Relaxed structures from a DFT study of the aqueous cleavage of the Si-C bond of SiF3-CH3 (a cluster model of a low-k organosilicate) by HF2⁻; 3 further explicit waters

They can include metastable forms and fragments. Learned potentials proposed many of the starting structures.

The reactants' complex (1 C, 5 F, 10 H, 3 O and 1 Si atoms, charge -1, singlet), relaxed in B3LYP-D4 in a continuum of water:
20
pbc="F F F"
F 3.289 -1.406 -1.694
Si 2.207 -0.849 -0.652
F 2.919 0.401 0.044
F 2.113 -1.982 0.472
C 0.623 -0.447 -1.441
F -2.337 1.935 -0.489
F -3.043 -0.217 -0.194
O 0.383 0.225 2.275
O -1.376 -1.712 1.242
O 0.022 2.469 0.622
H 0.187 -1.353 -1.891
H -0.079 -0.042 -0.7
H 0.782 0.303 -2.232
H -0.839 2.284 0.173
H -0.222 -0.456 1.907
H 0.682 2.441 -0.087
H -0.896 -2.278 0.619
H -1.994 -1.184 0.679
H -2.689 0.86 -0.344
H 0.265 1.006 1.69

The products' complex (1 C, 5 F, 10 H, 3 O and 1 Si atoms, charge -1, singlet), relaxed in B3LYP-D4 in a continuum of water:
20
pbc="F F F"
F 0.772 -0.979 -2.586
Si -0.85 -1.057 -2.114
F -1.311 -0.834 -3.668
F -0.63 -2.61 -1.643
C 0.625 -1.468 1.611
F -2.027 1.236 0.61
F -2.466 -1.147 -1.646
O -0.64 0.235 -1.08
O 0.224 2.524 1.65
O 1.617 1.507 -0.503
H 0.594 -0.415 1.925
H 1.294 -1.568 0.744
H 0.996 -2.089 2.439
H 1.237 1.896 0.323
H 0.27 0.635 -0.972
H -1.487 0.781 -0.127
H 0.47 2.118 2.496
H -0.631 2.108 1.414
H 2.326 0.918 -0.202
H -0.386 -1.793 1.329

An intermediate (1 C, 5 F, 10 H, 3 O and 1 Si atoms, charge -1, singlet), relaxed in B3LYP-D4 in a continuum of water:
20
pbc="F F F"
F -1.178 -0.214 -0.971
Si -0.143 1.06 -1.206
F -1.482 2.111 -1.085
F 0.487 1.777 0.147
C 0.312 1.63 -2.914
F 0.104 -3.235 1.357
F 1.16 -0.094 -1.098
O -1.905 -1.258 1.587
O 1.621 -1.374 1.241
O 0.092 0.388 2.658
H -0.537 1.459 -3.596
H 0.492 2.718 -2.903
H 1.2 1.129 -3.323
H 1.187 -0.72 1.851
H -1.343 -2.057 1.55
H -1.838 -0.892 0.686
H 1.528 -0.958 0.353
H 0.782 -2.456 1.289
H -0.705 -0.118 2.371
H 0.167 1.104 2.004

An intermediate (1 C, 5 F, 10 H, 3 O and 1 Si atoms, charge -1, singlet), relaxed in B3LYP-D4 in a continuum of water:
20
pbc="F F F"
F 1.253 -0.239 2.563
Si 1.185 0.108 0.882
F -0.363 0.954 1.246
F 1.94 1.634 1.116
C 2.816 -0.801 0.487
F 0.872 0.535 -0.799
F 0.188 -1.326 0.638
O -2.245 -1.729 -0.3
O -1.12 1.478 -2.261
O -2.423 0.809 -0.164
H 3.171 -0.597 -0.536
H 3.617 -0.487 1.177
H 2.715 -1.895 0.586
H -2.046 1.134 -1.063
H -1.328 -1.694 0.073
H -2.774 -2.223 0.346
H -0.289 1.203 -1.8
H -1.038 2.433 -2.408
H -1.627 0.918 0.466
H -2.504 -0.215 -0.25
